Relaxed structures from a DFT study of S on C's site in SiC (P63mc)

They can include metastable forms and reference structures, such as a clean host or a free molecule. Learned potentials proposed many of the starting structures, and made any amorphous part.

A periodic cell (C199SSi200, charge +2), relaxed in r2SCAN:
400
Lattice="15.3893 0 0 -7.6947 13.3275 0 0 0 20.1545" pbc="T T T"
C 6.155 0 1.888
C 9.233 0 1.888
C 12.311 0 1.888
C 1.538 2.644 1.853
C -1.539 2.666 1.892
C 4.616 2.666 1.892
C 7.694 2.666 1.888
C 10.772 2.666 1.888
C -3.081 5.334 1.885
C -0.019 5.342 1.853
C 3.096 5.342 1.853
C 6.158 5.334 1.885
C 9.233 5.333 1.886
C -4.619 7.998 1.887
C -1.543 7.998 1.885
C 1.538 7.996 1.892
C 4.62 7.998 1.885
C 7.695 7.998 1.887
C -6.156 10.661 1.887
C -3.08 10.662 1.886
C -0.001 10.662 1.888
C 3.077 10.662 1.888
C 6.157 10.662 1.886
C -7.694 13.324 1.885
C -4.618 13.324 1.885
Si 1.538 4.443 2.211
Si -0.009 1.764 2.502
Si 3.086 1.764 2.502
Si 6.161 1.774 2.517
Si 9.233 1.776 2.517
Si 12.305 1.774 2.517
Si -1.555 4.442 2.502
Si 4.632 4.442 2.502
Si 7.699 4.442 2.514
Si 10.767 4.442 2.514
Si -3.084 7.112 2.514
Si -0.008 7.123 2.502
Si 3.084 7.123 2.502
Si 6.161 7.112 2.514
Si 9.233 7.109 2.517
Si -4.618 9.774 2.517
Si -1.541 9.779 2.514
Si 1.538 9.781 2.517
Si 4.618 9.779 2.514
Si 7.695 9.774 2.517
Si -6.156 12.433 2.514
Si -3.075 12.435 2.514
Si 0.001 12.44 2.517
Si 3.076 12.44 2.517
Si 6.152 12.435 2.514
C -0.017 1.749 4.412
C 3.094 1.749 4.412
C 6.156 1.777 4.415
C 9.233 1.776 4.414
C 12.31 1.777 4.415
C -1.572 4.443 4.412
S 1.538 4.443 4.408
C 4.649 4.443 4.412
C 7.705 4.44 4.412
C 10.761 4.44 4.412
C -3.084 7.112 4.415
C -0.017 7.137 4.412
C 3.094 7.137 4.412
C 6.161 7.112 4.415
C 9.233 7.108 4.415
C -4.617 9.774 4.415
C -1.542 9.785 4.412
C 1.538 9.775 4.415
C 4.619 9.785 4.412
C 7.694 9.774 4.415
C -6.156 12.433 4.415
C -3.07 12.431 4.412
C 0.001 12.44 4.414
C 3.076 12.44 4.414
C 6.147 12.431 4.412
Si 9.233 0 5.04
Si 7.7 2.663 5.041
Si 10.767 2.663 5.041
Si 6.201 5.339 5.044
Si 9.233 5.334 5.041
Si 12.265 5.339 5.044
Si -1.569 8.032 5.044
Si 4.646 8.032 5.044
Si 7.702 8.001 5.042
Si 10.764 8.001 5.042
Si -3.081 10.661 5.041
Si -0.001 10.668 5.041
Si 3.078 10.668 5.041
Si 6.158 10.661 5.041
Si 9.233 10.654 5.042
Si -4.602 13.285 5.044
Si -1.534 13.325 5.041
Si 4.611 13.325 5.041
Si 7.678 13.285 5.044
Si 1.538 2.386 5.14
Si 4.632 2.657 5.052
Si 13.834 2.657 5.052
Si -0.243 5.471 5.141
Si 3.319 5.471 5.14
Si 1.538 8.015 5.052
C 6.156 0 6.928
C 9.233 0 6.928
C 12.31 0 6.928
C 4.619 2.664 6.93
C 7.695 2.666 6.928
C 10.771 2.666 6.928
C 13.847 2.664 6.93
C 6.161 5.333 6.932
C 9.233 5.331 6.929
C 12.305 5.333 6.932
C -4.619 7.998 6.93
C -1.544 8.001 6.932
C 1.538 8.001 6.93
C 4.621 8.001 6.932
C 7.695 7.998 6.93
C -6.156 10.661 6.93
C -3.078 10.663 6.929
C -0.001 10.663 6.928
C 3.077 10.663 6.928
C 6.155 10.663 6.929
C -4.616 13.322 6.932
C 7.693 13.322 6.932
C 1.538 2.648 6.958
C -0.016 5.34 6.958
C 3.093 5.34 6.958
Si 1.538 0.853 7.596
Si 4.621 0.881 7.567
Si 7.696 0.888 7.563
Si 10.77 0.888 7.563
Si 13.845 0.881 7.567
Si -0.018 3.544 7.576
Si 3.095 3.544 7.576
Si 6.165 3.554 7.567
Si 9.233 3.554 7.563
Si 12.302 3.554 7.567
Si -1.57 6.238 7.596
Si 1.538 6.24 7.576
Si 4.647 6.238 7.596
Si 7.702 6.223 7.567
Si 10.764 6.224 7.568
Si -3.086 8.891 7.568
Si -0.005 8.894 7.567
Si 3.082 8.894 7.567
Si 6.162 8.891 7.568
Si 9.233 8.885 7.565
Si -4.616 11.542 7.568
Si 7.693 11.542 7.567
Si -1.539 11.551 7.563
Si 1.538 11.553 7.563
Si 4.616 11.551 7.563
C 1.538 0.883 9.47
C 4.616 0.888 9.456
C 7.694 0.889 9.455
C 10.772 0.889 9.455
C 13.85 0.888 9.456
C -0.001 3.554 9.456
C 3.077 3.554 9.456
C 6.156 3.555 9.456
C 9.233 3.555 9.455
C 12.31 3.555 9.456
C -1.545 6.223 9.47
C 1.538 6.22 9.456
C 4.621 6.223 9.47
C 7.695 6.221 9.458
C 10.771 6.221 9.458
C -3.08 8.886 9.458
C -0.001 8.886 9.456
C 3.078 8.886 9.456
C 6.156 8.886 9.458
C 9.233 8.885 9.457
C -4.617 11.549 9.458
C 7.694 11.549 9.458
C -1.54 11.551 9.455
C 1.538 11.551 9.455
C 4.616 11.551 9.455
Si 6.158 -0.001 10.082
Si 9.233 0 10.081
Si 12.308 -0.001 10.082
Si 1.538 2.664 10.087
Si 4.621 2.663 10.084
Si 7.696 2.664 10.082
Si 10.77 2.664 10.082
Si 13.846 2.663 10.084
Si -0.002 5.332 10.087
Si 3.079 5.332 10.087
Si 6.162 5.33 10.089
Si 9.233 5.33 10.084
Si 12.304 5.33 10.089
Si -4.619 7.998 10.084
Si -1.542 8.004 10.089
Si 1.538 8.002 10.084
Si 4.619 8.004 10.089
Si 7.696 7.998 10.084
Si -6.156 10.661 10.084
Si -3.078 10.663 10.084
Si 0 10.665 10.082
Si 3.077 10.665 10.082
Si 6.154 10.663 10.084
Si -4.613 13.323 10.089
Si 7.689 13.323 10.089
C 3.078 -0.001 11.971
C 6.156 0 11.967
C 9.233 0 11.967
C 12.31 0 11.967
C 15.388 -0.001 11.971
C -1.54 2.666 11.967
C 1.538 2.666 11.968
C 4.616 2.666 11.967
C 7.694 2.666 11.967
C 10.772 2.666 11.967
C -0.001 5.332 11.968
C 3.077 5.332 11.968
C 6.157 5.331 11.971
C 9.233 5.331 11.969
C 12.309 5.331 11.971
C -4.618 7.997 11.969
C -1.54 7.999 11.971
C 1.538 7.997 11.967
C 4.617 7.999 11.971
C 7.694 7.997 11.969
C -6.156 10.662 11.969
C -3.078 10.663 11.969
C -0.001 10.663 11.967
C 3.077 10.663 11.967
C 6.155 10.663 11.969
Si -0.002 1.776 12.599
Si 3.079 1.776 12.599
Si 6.157 1.776 12.598
Si 9.233 1.777 12.599
Si 12.309 1.776 12.598
Si -1.541 4.442 12.599
Si 1.538 4.443 12.599
Si 4.618 4.442 12.599
Si 7.696 4.442 12.6
Si 10.77 4.442 12.6
Si -3.08 7.109 12.6
Si -0.001 7.11 12.599
Si 3.078 7.11 12.599
Si 6.157 7.109 12.6
Si 9.233 7.108 12.6
Si -4.617 9.774 12.6
Si -1.539 9.776 12.6
Si 1.538 9.776 12.598
Si 4.616 9.776 12.6
Si 7.694 9.774 12.6
Si -6.156 12.438 12.6
Si -3.076 12.439 12.6
Si 0 12.44 12.599
Si 3.077 12.44 12.599
Si 6.153 12.439 12.6
C -0.001 1.777 14.491
C 3.078 1.777 14.491
C 6.156 1.777 14.492
C 9.233 1.777 14.493
C 12.31 1.777 14.492
C -1.54 4.443 14.491
C 1.538 4.443 14.491
C 4.617 4.443 14.491
C 7.695 4.442 14.493
C 10.771 4.442 14.493
C -3.079 7.109 14.493
C -0.001 7.109 14.491
C 3.077 7.109 14.491
C 6.155 7.109 14.493
C 9.233 7.108 14.494
C -4.617 9.774 14.494
C -1.539 9.775 14.493
C 1.538 9.775 14.492
C 4.616 9.775 14.493
C 7.694 9.774 14.494
C -6.156 12.439 14.493
C -3.077 12.439 14.493
C 0 12.44 14.493
C 3.077 12.44 14.493
C 6.154 12.439 14.493
Si 3.079 -0.001 15.112
Si 6.156 0 15.115
Si 9.233 0 15.115
Si 12.31 0 15.115
Si 15.387 -0.001 15.112
Si 1.538 2.665 15.109
Si 4.618 2.665 15.111
Si 7.695 2.665 15.115
Si 10.771 2.665 15.115
Si 13.848 2.665 15.111
Si -0.002 5.332 15.109
Si 3.078 5.332 15.109
Si 6.157 5.331 15.112
Si 9.233 5.331 15.115
Si 12.309 5.331 15.112
Si -4.618 7.997 15.115
Si -1.54 7.999 15.112
Si 1.538 7.999 15.111
Si 4.617 7.999 15.112
Si 7.695 7.997 15.115
Si -6.156 10.662 15.115
Si -3.078 10.663 15.115
Si 0 10.663 15.115
Si 3.077 10.663 15.115
Si 6.155 10.663 15.115
C 3.079 -0.001 17.001
C 6.156 0 17.005
C 9.233 0 17.005
C 12.31 0 17.005
C 15.387 -0.001 17.001
C 1.538 2.664 17
C 4.618 2.665 17.001
C 7.695 2.665 17.005
C 10.772 2.665 17.005
C 13.848 2.665 17.001
C -0.002 5.332 17
C 3.079 5.332 17
C 6.158 5.331 17.001
C 9.233 5.331 17.004
C 12.309 5.331 17.001
C -4.618 7.997 17.004
C -1.54 7.999 17.001
C 1.538 7.999 17.001
C 4.617 7.999 17.001
C 7.694 7.997 17.004
C -6.156 10.662 17.004
C -3.078 10.663 17.004
C 0 10.663 17.005
C 3.077 10.663 17.005
C 6.155 10.663 17.004
Si 1.538 0.882 17.619
Si 4.617 0.888 17.629
Si 7.695 0.889 17.633
Si 10.771 0.889 17.633
Si 13.849 0.888 17.629
Si -0.004 3.553 17.617
Si 3.08 3.553 17.617
Si 6.157 3.554 17.629
Si 9.233 3.554 17.632
Si 12.309 3.554 17.629
Si -1.546 6.223 17.619
Si 1.538 6.224 17.617
Si 4.622 6.223 17.619
Si 7.696 6.221 17.63
Si 10.77 6.221 17.63
Si -3.08 8.887 17.63
Si -0.001 8.887 17.629
Si 3.078 8.887 17.629
Si 6.157 8.887 17.63
Si 9.233 8.885 17.632
Si -4.617 11.549 17.63
Si 7.694 11.549 17.63
Si -1.539 11.551 17.632
Si 1.538 11.552 17.633
Si 4.616 11.551 17.632
C 1.538 0.876 19.516
C 4.616 0.889 19.53
C 7.694 0.889 19.531
C 10.772 0.889 19.531
C 13.85 0.889 19.53
C -0.003 3.553 19.519
C 3.079 3.553 19.519
C 6.156 3.555 19.53
C 9.233 3.555 19.53
C 12.311 3.555 19.53
C -1.551 6.226 19.516
C 1.538 6.222 19.519
C 4.627 6.226 19.516
C 7.696 6.221 19.528
C 10.77 6.221 19.528
C -3.08 8.887 19.528
C -0.001 8.886 19.53
C 3.078 8.886 19.53
C 6.157 8.887 19.528
C 9.233 8.885 19.529
C -4.617 11.549 19.528
C 7.694 11.549 19.528
C -1.54 11.551 19.53
C 1.538 11.551 19.531
C 4.616 11.551 19.53
Si 6.157 0 20.149
Si 12.309 0 20.149
Si 1.538 2.646 20.099
Si 4.62 2.664 20.143
Si 7.696 2.665 20.149
Si 10.77 2.665 20.149
Si 13.846 2.664 20.143
Si -0.018 5.342 20.099
Si 3.095 5.342 20.099
Si 6.162 5.332 20.143
Si 9.233 5.331 20.148
Si 12.304 5.332 20.143
Si -4.619 7.998 20.149
Si -1.544 8.002 20.143
Si 1.538 8.002 20.143
Si 4.62 8.002 20.143
Si 7.696 7.998 20.149
Si -6.156 10.661 20.149
Si -3.078 10.662 20.148
Si 0 10.665 20.149
Si 3.077 10.665 20.149
Si 6.155 10.662 20.148
Si -4.615 13.322 20.143
Si 7.691 13.322 20.143
Si 9.233 0 20.151

A periodic cell (C199SSi200, charge +1, net moment 1 μB), relaxed in r2SCAN:
400
Lattice="15.3893 0 0 -7.6947 13.3275 0 0 0 20.1545" pbc="T T T"
Si 6.155 0 -0.001
Si 9.233 0 -0.001
Si 7.694 2.666 -0.001
Si 6.156 5.332 -0.001
Si 9.232 5.332 -0.001
Si -4.618 7.998 -0.001
Si 4.617 7.998 -0.001
Si 7.694 7.997 0
Si -6.156 10.662 -0.001
Si -3.079 10.662 -0.001
Si -0.001 10.663 -0.001
Si 3.078 10.662 -0.001
Si 6.155 10.662 -0.001
C 6.155 0 1.888
C 9.233 0 1.888
C 1.54 2.665 1.885
C 4.618 2.666 1.885
C 7.694 2.666 1.888
C 10.77 2.666 1.885
C 13.848 2.665 1.885
C -0.001 5.333 1.884
C 3.079 5.333 1.885
C 6.156 5.332 1.888
C 9.232 5.332 1.888
C 12.309 5.333 1.885
C -4.618 7.997 1.889
C -1.541 7.999 1.885
C 1.54 7.999 1.885
C 4.617 7.997 1.889
C 7.694 7.997 1.89
C -6.157 10.662 1.889
C -3.079 10.662 1.889
C -0.001 10.663 1.888
C 3.078 10.662 1.889
C 6.155 10.662 1.889
C -7.695 13.326 1.886
C -4.617 13.326 1.886
C 4.616 13.326 1.886
Si -0.001 1.775 2.505
Si 3.082 1.775 2.506
Si 6.157 1.777 2.515
Si 9.232 1.777 2.515
Si 12.306 1.775 2.506
Si -1.542 4.445 2.504
Si 1.541 4.445 2.504
Si 4.618 4.443 2.514
Si 7.694 4.443 2.517
Si 10.77 4.443 2.514
Si -3.079 7.11 2.515
Si -0.001 7.115 2.506
Si 3.078 7.11 2.515
Si 6.155 7.109 2.518
Si 9.233 7.109 2.518
Si -4.617 9.774 2.518
Si -1.54 9.775 2.516
Si 1.539 9.775 2.516
Si 4.616 9.774 2.518
Si 7.694 9.773 2.518
Si -6.156 12.438 2.516
Si -3.077 12.438 2.516
Si -0.001 12.44 2.516
Si 3.076 12.438 2.516
Si 6.155 12.438 2.516
C -0.001 1.775 4.405
C 3.087 1.772 4.403
C 6.157 1.777 4.412
C 9.231 1.777 4.412
C 12.301 1.772 4.403
C -1.541 4.444 4.403
C 1.54 4.444 4.403
C 4.618 4.442 4.412
C 7.694 4.443 4.414
C 10.77 4.442 4.412
C -3.079 7.109 4.413
C -0.001 7.12 4.401
C 3.077 7.109 4.413
C 6.155 7.109 4.415
C 9.233 7.109 4.415
C -4.617 9.774 4.415
C -1.54 9.776 4.412
C 1.539 9.776 4.412
C 4.616 9.774 4.415
C 7.694 9.774 4.415
C -6.156 12.439 4.415
C -3.077 12.439 4.413
C -0.001 12.441 4.412
C 3.076 12.439 4.413
C 6.155 12.439 4.415
Si 6.157 0 5.034
Si 9.232 0 5.034
Si 1.554 2.658 4.992
Si 4.622 2.665 5.03
Si 7.694 2.666 5.034
Si 10.766 2.665 5.03
Si 13.835 2.658 4.992
Si 3.082 5.333 5.028
Si 6.157 5.332 5.035
Si 9.232 5.332 5.035
Si 12.306 5.333 5.028
Si -0.001 5.35 4.993
Si -4.618 7.998 5.037
Si -1.542 8.003 5.032
Si 1.541 8.003 5.032
Si 4.617 7.998 5.037
Si 7.694 7.997 5.037
Si -6.156 10.66 5.036
Si -3.078 10.662 5.035
Si -0.001 10.665 5.033
Si 3.077 10.662 5.035
Si 6.155 10.66 5.036
Si -4.614 13.323 5.031
Si 4.613 13.323 5.031
Si 7.694 13.324 5.031
C -0.001 0.001 6.931
C 3.08 -0.001 6.924
C 6.156 0 6.925
C 9.232 0 6.925
C 12.308 -0.001 6.924
C 1.555 2.657 6.896
C 4.619 2.663 6.924
C 7.694 2.665 6.925
C 10.769 2.663 6.924
C 13.833 2.657 6.896
C 3.08 5.33 6.923
C 6.156 5.331 6.927
C 9.233 5.331 6.927
C 12.308 5.33 6.923
C -0.001 5.351 6.893
C -4.616 7.997 6.928
C -1.538 8 6.922
C 1.537 8 6.922
C 4.615 7.997 6.928
C 7.694 7.997 6.928
C -6.156 10.662 6.928
C -3.077 10.663 6.925
C -0.001 10.666 6.921
C 3.076 10.663 6.925
C 6.155 10.662 6.928
Si -0.001 3.556 7.292
Si 1.544 0.877 7.546
Si 13.844 0.877 7.546
Si 3.092 3.557 7.544
Si 12.297 3.557 7.544
Si -1.551 6.23 7.545
Si 1.55 6.23 7.545
Si 4.622 0.886 7.555
Si 7.694 0.888 7.557
Si 10.766 0.886 7.555
Si 6.16 3.555 7.555
Si 9.229 3.555 7.555
Si 4.621 6.223 7.558
Si 7.694 6.221 7.558
Si 10.768 6.223 7.558
Si -3.078 8.888 7.562
Si -0.001 8.894 7.555
Si 3.077 8.888 7.562
Si 6.155 8.884 7.559
Si 9.233 8.884 7.559
Si -4.615 11.546 7.556
Si 4.614 11.546 7.556
Si 7.694 11.544 7.558
Si -1.538 11.551 7.557
Si 1.537 11.551 7.557
C -1.585 6.247 9.435
C 1.584 6.247 9.435
C -0.001 8.906 9.445
C 1.554 0.859 9.452
C 4.622 0.885 9.454
C 7.694 0.889 9.454
C 10.766 0.885 9.454
C 13.834 0.859 9.452
S -0.001 3.604 9.475
C 3.11 3.552 9.451
C 6.165 3.557 9.452
C 9.223 3.557 9.452
C 12.279 3.552 9.451
C 4.62 6.219 9.454
C 7.694 6.221 9.453
C 10.768 6.219 9.454
C -3.08 8.895 9.457
C 3.079 8.895 9.457
C 6.156 8.884 9.454
C 9.233 8.884 9.454
C -4.614 11.54 9.452
C 4.613 11.541 9.452
C 7.694 11.549 9.454
C -1.54 11.553 9.454
C 1.539 11.553 9.454
Si 4.655 2.658 10.083
Si 7.694 2.664 10.08
Si 10.734 2.658 10.083
Si 3.09 5.34 10.086
Si 6.159 5.335 10.08
Si 9.229 5.335 10.08
Si 12.298 5.34 10.086
Si -4.615 8.001 10.08
Si -1.531 8.021 10.095
Si 1.529 8.021 10.095
Si 4.614 8.001 10.08
Si 7.694 7.996 10.079
Si -3.075 10.66 10.08
Si -0.001 10.67 10.078
Si 3.074 10.66 10.08
Si 6.153 10.656 10.08
Si 9.235 10.656 10.08
Si -4.591 13.296 10.083
Si -1.533 13.323 10.081
Si 1.532 13.323 10.081
Si 4.589 13.296 10.083
Si 7.694 13.311 10.089
Si 1.76 2.536 10.171
Si 13.629 2.536 10.171
Si -0.001 5.794 10.25
C 6.157 0 11.969
C 9.231 0 11.969
C 1.556 2.653 11.996
C 4.623 2.664 11.971
C 7.694 2.666 11.968
C 10.765 2.664 11.971
C 13.832 2.653 11.995
C -3.078 5.332 11.969
C -0.001 5.327 12.028
C 3.077 5.332 11.969
C 6.156 5.331 11.967
C 9.232 5.331 11.967
C -1.555 8.011 11.982
C 1.554 8.011 11.982
C 4.619 7.996 11.967
C 7.694 7.996 11.967
C 10.769 7.996 11.967
C -6.156 10.661 11.967
C -3.079 10.665 11.968
C -0.001 10.663 11.969
C 3.078 10.665 11.968
C 6.155 10.661 11.967
C -4.612 13.323 11.971
C 4.611 13.323 11.971
C 7.694 13.324 11.969
Si -0.001 1.763 12.61
Si 3.105 1.76 12.627
Si 6.162 1.774 12.605
Si 9.226 1.774 12.605
Si 12.283 1.76 12.627
Si -1.548 4.446 12.615
Si 1.547 4.446 12.615
Si 4.621 4.444 12.603
Si 7.694 4.443 12.601
Si 10.767 4.444 12.603
Si -3.082 7.118 12.606
Si -0.001 7.139 12.594
Si 3.081 7.118 12.606
Si 6.156 7.109 12.598
Si 9.232 7.109 12.598
Si -4.615 9.772 12.6
Si -1.544 9.78 12.607
Si 1.543 9.78 12.607
Si 4.614 9.772 12.6
Si 7.694 9.772 12.599
Si -6.152 12.432 12.603
Si -3.072 12.434 12.604
Si -0.001 12.437 12.602
Si 3.071 12.434 12.604
Si 6.151 12.432 12.603
C -0.001 1.778 14.495
C 3.082 1.774 14.507
C 6.157 1.777 14.497
C 9.232 1.777 14.497
C 12.306 1.774 14.507
C -1.543 4.442 14.5
C 1.542 4.442 14.5
C 4.617 4.442 14.495
C 7.694 4.443 14.494
C 10.771 4.442 14.495
C -3.079 7.108 14.498
C -0.001 7.118 14.499
C 3.078 7.108 14.498
C 6.155 7.108 14.493
C 9.233 7.108 14.493
C -4.617 9.774 14.494
C -1.539 9.778 14.499
C 1.538 9.778 14.499
C 4.616 9.774 14.494
C 7.694 9.774 14.493
C -6.156 12.439 14.495
C -3.077 12.439 14.497
C -0.001 12.44 14.496
C 3.076 12.439 14.496
C 6.154 12.439 14.495
Si 6.157 -0.001 15.121
Si 9.232 -0.001 15.121
Si 1.54 2.666 15.124
Si 4.622 2.667 15.124
Si 7.694 2.667 15.12
Si 10.766 2.667 15.124
Si 13.848 2.666 15.124
Si -0.001 5.339 15.117
Si 3.081 5.333 15.123
Si 6.157 5.333 15.118
Si 9.232 5.333 15.118
Si 12.307 5.333 15.123
Si -4.618 7.997 15.119
Si -1.539 8 15.121
Si 1.538 8 15.121
Si 4.617 7.997 15.119
Si 7.694 7.996 15.117
Si -6.156 10.66 15.118
Si -3.078 10.662 15.121
Si -0.001 10.664 15.122
Si 3.077 10.662 15.121
Si 6.155 10.66 15.118
Si -4.615 13.322 15.125
Si 4.614 13.322 15.125
Si 7.694 13.325 15.12
C -0.001 0 17.006
C 3.077 -0.001 17.009
C 6.155 0 17.008
C 9.233 0 17.008
C 12.311 -0.001 17.009
C -1.54 2.665 17.007
C 1.539 2.665 17.007
C 4.618 2.666 17.009
C 7.694 2.666 17.007
C 10.771 2.666 17.009
C -3.079 5.332 17.008
C -0.001 5.332 17.005
C 3.078 5.332 17.008
C 6.156 5.332 17.006
C 9.233 5.332 17.006
C -4.618 7.997 17.006
C -1.541 7.998 17.009
C 1.54 7.998 17.009
C 4.617 7.997 17.006
C 7.694 7.997 17.006
C -6.156 10.662 17.006
C -3.079 10.663 17.008
C -0.001 10.663 17.009
C 3.078 10.663 17.008
C 6.155 10.662 17.006
Si 1.539 0.888 17.637
Si 4.617 0.888 17.638
Si 7.694 0.889 17.637
Si 10.771 0.888 17.638
Si 13.85 0.888 17.637
Si -0.001 3.556 17.635
Si 3.079 3.555 17.637
Si 6.156 3.556 17.638
Si 9.232 3.556 17.638
Si 12.31 3.555 17.637
Si -1.54 6.222 17.636
Si 1.539 6.222 17.636
Si 4.618 6.221 17.637
Si 7.694 6.221 17.636
Si 10.771 6.221 17.637
Si -3.079 8.886 17.637
Si -0.001 8.886 17.637
Si 3.078 8.886 17.637
Si 6.156 8.885 17.637
Si 9.233 8.885 17.637
Si -4.618 11.549 17.638
Si 4.616 11.549 17.638
Si 7.694 11.549 17.636
Si -1.54 11.551 17.638
Si 1.539 11.551 17.638
C 1.538 0.888 19.531
C 4.616 0.889 19.532
C 7.694 0.889 19.532
C 10.772 0.889 19.532
C 13.85 0.888 19.531
C -0.001 3.555 19.53
C 3.078 3.554 19.531
C 6.156 3.555 19.531
C 9.232 3.555 19.531
C 12.31 3.554 19.531
C -1.54 6.22 19.53
C 1.539 6.22 19.53
C 4.617 6.221 19.531
C 7.694 6.221 19.531
C 10.771 6.221 19.531
C -3.08 8.886 19.532
C -0.001 8.886 19.532
C 3.079 8.886 19.532
C 6.156 8.885 19.532
C 9.233 8.885 19.532
C -4.618 11.55 19.532
C 4.617 11.55 19.532
C -1.54 11.551 19.532
C 1.539 11.551 19.532
C 7.694 11.55 19.531
Si -1.54 2.666 20.149
Si 1.539 2.666 20.149
Si -0.001 5.333 20.148
Si 3.078 -0.001 20.151
Si 12.311 -0.001 20.151
Si 4.618 2.666 20.151
Si 10.771 2.666 20.151
Si -3.08 5.333 20.15
Si 3.079 5.333 20.15
Si -1.541 7.998 20.151
Si 1.539 7.998 20.151
Si -7.695 13.326 20.151
